Relaxed structures: Pbcn W2C(010) on Pm-3m RuAl(110)

3 cells of W2C(010) on 6 of RuAl(110), with [001] along [1-11]; the film is strained by +3.4% and −0.7% in the plane and −1.6% along its normal. The learned potential PET-MAD placed the film on the substrate, for up to three pairs of terminations. DFT then relaxed up to 6 Å on each side of the interface, with the rest of the substrate held and the rest of the film rigid, and the same atoms of each slab alone.

The interface (36 Al, 24 C, 36 Ru and 48 W atoms), relaxed in r2SCAN+rVV10:
144
Lattice="2.9786 4.2124 0 -11.9146 8.4249 0 0 0 38.4" pbc="T T F"
Ru -2.975 2.103 7.68
Ru 0.003 2.103 7.68
Al -4.465 4.21 7.714
Al -1.486 4.21 7.714
Al 1.493 4.21 7.714
Ru -8.933 6.316 7.68
Ru -5.954 6.316 7.68
Ru -2.975 6.316 7.68
Al -10.422 8.422 7.714
Al -7.443 8.422 7.714
Al -4.465 8.422 7.714
Ru -8.933 10.528 7.68
Al -1.487 2.102 9.752
Ru -2.977 4.208 9.786
Ru 0.002 4.208 9.786
Al -7.445 6.315 9.752
Al -4.466 6.315 9.752
Al -1.487 6.315 9.752
Ru -8.934 8.421 9.786
Ru -5.955 8.421 9.786
Ru -2.977 8.421 9.786
Al -10.423 10.527 9.752
Al -7.445 10.527 9.752
Ru -8.934 12.633 9.786
Ru -2.977 2.105 11.855
Ru 0.002 2.105 11.855
Al -4.467 4.211 11.871
Al -1.488 4.211 11.871
Al 1.491 4.211 11.871
Ru -8.934 6.317 11.855
Ru -5.956 6.317 11.855
Ru -2.977 6.317 11.855
Al -10.424 8.423 11.871
Al -7.445 8.423 11.871
Al -4.467 8.423 11.871
Ru -8.934 10.53 11.855
Al -1.468 2.12 13.966
Ru -2.977 4.208 13.97
Ru 0.024 4.228 13.972
Al -7.462 6.298 13.961
Al -4.486 6.297 13.967
Al -1.487 6.313 13.968
Ru -11.886 8.441 13.976
Ru -8.936 8.425 13.982
Ru -5.98 8.405 13.969
Ru -2.995 8.4 13.972
Al -10.403 10.547 13.959
Al -7.442 10.529 13.963
Al -4.538 8.371 16.047
Ru -2.954 2.132 16.074
Ru 0.064 2.153 16.079
Al -4.502 4.18 16.062
Al -1.448 4.232 16.06
Al 1.567 4.26 16.063
Ru -6.009 6.265 16.082
Ru -3 6.278 16.077
Al -10.36 8.448 16.116
Al -7.501 8.399 16.092
Ru -5.974 10.489 16.085
Ru -8.904 10.573 16.083
Al -1.407 2.25 18.035
Al 1.548 2.186 18.091
Al -7.486 6.204 18.11
Al -4.54 6.162 18.06
Al -1.492 6.314 18.067
Al -7.445 10.541 18.088
Ru -2.973 4.199 18.29
Ru 0.159 4.35 18.282
Ru -6.055 8.329 18.268
Ru -3.137 8.283 18.257
Ru -11.817 8.518 18.308
Ru -8.892 8.412 18.502
C 0.933 1.327 20.01
C -6.961 7.19 19.988
C -3.011 4.257 20.303
W -4.951 3.648 20.398
W -1.061 4.838 20.403
W 1.846 4.978 20.416
W -8.971 6.471 20.387
W -4.881 7.726 20.409
W -8.975 10.437 20.388
W 0.363 2.812 21.594
W -6.378 5.68 21.584
W -10.42 8.415 21.632
W -7.52 8.487 21.629
C 2.415 3.521 21.707
C -5.455 9.181 21.704
W -2.492 2.789 21.757
W -3.525 5.708 21.761
C -1.518 6.351 21.764
C -0.989 2.826 23.228
C -5.035 5.664 23.225
C -8.968 8.456 23.174
W -0.941 0.698 23.286
W -4.939 3.539 23.301
W -1.085 4.954 23.303
W -8.882 6.326 23.261
W -5.082 7.789 23.285
W -9.052 10.587 23.262
W 0.505 2.803 24.695
W -2.541 2.854 24.708
C 0.479 4.936 24.696
W -3.478 5.633 24.707
W -6.527 5.684 24.692
C -3.523 7.764 24.694
W -7.462 8.431 24.695
W -10.476 8.479 24.694
C -7.478 10.562 24.668
W -1.063 0.757 26.23
C 0.96 1.435 26.238
W -5.035 3.566 26.23
C -3.012 4.243 26.238
W -0.987 4.921 26.229
W -9.006 6.374 26.23
C -6.983 7.051 26.238
W -4.959 7.73 26.229
W -8.93 10.538 26.229
W -2.469 2.818 27.677
W 0.418 2.86 27.681
C 2.45 3.541 27.686
W -6.44 5.626 27.677
W -3.554 5.669 27.681
C -1.521 6.349 27.686
W -10.412 8.434 27.677
W -7.525 8.477 27.681
C -5.493 9.157 27.686
C -1.028 2.84 29.247
C -4.999 5.648 29.247
C -8.971 8.457 29.247
W -0.92 0.7 29.263
W -4.891 3.509 29.263
W -1.13 4.979 29.262
W -8.863 6.317 29.263
W -5.101 7.787 29.262
W -9.073 10.596 29.262
W -2.68 2.744 30.445
W 0.628 2.94 30.445
W -6.652 5.552 30.445
W -3.344 5.748 30.445
W -10.624 8.361 30.445
W -7.315 8.556 30.445
C 0.466 4.948 30.772
C -3.506 7.756 30.772
C -7.477 10.564 30.772

The strained slab of Pbcn W2C(010) alone (24 C and 48 W atoms), relaxed in r2SCAN+rVV10:
72
Lattice="2.9786 4.2124 0 -11.9146 8.4249 0 0 0 24" pbc="T T F"
C 0.905 1.431 6.688
C -3.066 4.24 6.688
C -7.038 7.048 6.688
W -1.047 0.918 7.017
W -5.019 3.726 7.017
W -1.114 4.753 7.017
W -8.99 6.534 7.017
W -5.085 7.562 7.017
W -9.057 10.37 7.017
W -2.508 2.756 8.177
W 0.347 2.915 8.178
C 2.395 3.538 8.189
W -6.479 5.564 8.177
W -3.624 5.724 8.178
C -1.577 6.346 8.189
W -10.451 8.372 8.177
W -7.596 8.532 8.178
C -5.548 9.154 8.189
C -1.08 2.836 9.739
C -5.052 5.644 9.739
C -9.024 8.452 9.739
W 1.953 4.889 9.787
W -1.135 4.994 9.787
W -2.019 7.697 9.787
W -5.107 7.803 9.787
W -5.99 10.506 9.787
W -9.078 10.611 9.787
W 0.423 2.808 11.241
W -2.584 2.863 11.24
C 0.409 4.942 11.213
W -3.548 5.616 11.241
W -6.556 5.671 11.24
C -3.563 7.75 11.213
W -7.52 8.425 11.241
W -10.527 8.479 11.24
C -7.534 10.558 11.213
C 0.904 1.431 12.766
C -3.067 4.239 12.766
W -1.043 4.918 12.757
W 1.86 4.966 12.758
C -7.039 7.048 12.766
W -5.014 7.726 12.757
W -2.111 7.775 12.758
W -8.986 10.534 12.757
W -6.083 10.583 12.758
W -2.524 2.814 14.206
W 0.362 2.857 14.209
C 2.395 3.537 14.214
W -6.496 5.622 14.206
W -3.609 5.665 14.209
C -1.577 6.345 14.214
W -10.467 8.431 14.206
W -7.581 8.473 14.209
C -5.548 9.154 14.214
W -0.975 0.697 15.791
C -1.083 2.836 15.776
W -4.947 3.505 15.791
W -1.185 4.975 15.79
C -5.055 5.645 15.776
W -8.918 6.313 15.791
W -5.157 7.784 15.79
C -9.026 8.453 15.776
W -9.128 10.592 15.79
W -2.736 2.74 16.973
W 0.572 2.936 16.973
W -6.707 5.549 16.973
W -3.399 5.744 16.973
W -10.679 8.357 16.973
W -7.371 8.553 16.973
C 0.41 4.944 17.301
C -3.561 7.752 17.301
C -7.533 10.561 17.301

The strained slab of Pbcn W2C(010) alone (24 C and 48 W atoms), relaxed in r2SCAN+rVV10:
72
Lattice="2.9786 4.2124 0 -11.9146 8.4249 0 0 0 24" pbc="T T F"
C 1.978 2.816 6.615
C -1.994 5.625 6.615
C -5.966 8.431 6.615
W 0.218 1.966 6.913
W -3.753 4.774 6.913
W -0.23 6.467 6.914
W -7.727 7.582 6.913
W -4.204 9.276 6.914
W -8.173 12.084 6.914
C -1.495 2.11 8.171
C -5.467 4.918 8.17
C -9.439 7.727 8.172
W -1.54 4.212 8.277
W 1.526 4.221 8.279
W -5.513 7.021 8.278
W -2.446 7.029 8.28
W -9.484 9.829 8.277
W -6.418 9.837 8.279
W 0.007 2.116 9.736
C -0.008 4.217 9.744
W -3.965 4.925 9.735
W -0.021 6.318 9.736
C -3.98 7.026 9.744
W -7.936 7.733 9.736
W -3.993 9.126 9.736
C -7.951 9.834 9.744
W -7.965 11.934 9.736
W -1.494 4.196 11.237
W 1.48 4.238 11.238
W -5.465 7.004 11.237
W -2.492 7.046 11.237
W -9.437 9.812 11.238
W -6.463 9.854 11.237
C 0.489 0.707 11.268
C -3.483 3.515 11.268
C -7.454 6.323 11.268
W -0.034 2.14 12.748
C 1.978 2.813 12.714
W -4.005 4.948 12.748
C -1.993 5.621 12.714
W 0.019 6.295 12.747
W -7.977 7.756 12.748
C -5.965 8.429 12.714
W -3.953 9.103 12.747
W -7.924 11.911 12.747
C -1.494 2.11 14.245
W -1.519 4.231 14.23
W 1.506 4.202 14.235
C -5.466 4.918 14.245
W -5.49 7.04 14.23
W -2.465 7.01 14.235
C -9.437 7.726 14.245
W -9.462 9.848 14.23
W -6.437 9.818 14.235
W 0.01 2.119 15.737
W -3.962 4.928 15.737
W -0.026 6.314 15.73
W -7.934 7.736 15.737
W -3.998 9.123 15.73
W -7.969 11.931 15.73
C -0.008 4.216 15.75
C -3.979 7.025 15.75
C -7.951 9.833 15.75
W 1.681 4.121 17.035
W -1.694 4.309 17.03
W -2.291 6.929 17.035
W -5.665 7.117 17.03
W -6.262 9.737 17.035
W -9.637 9.926 17.03
C 0.491 0.704 17.331
C -3.481 3.512 17.331
C -7.453 6.32 17.331
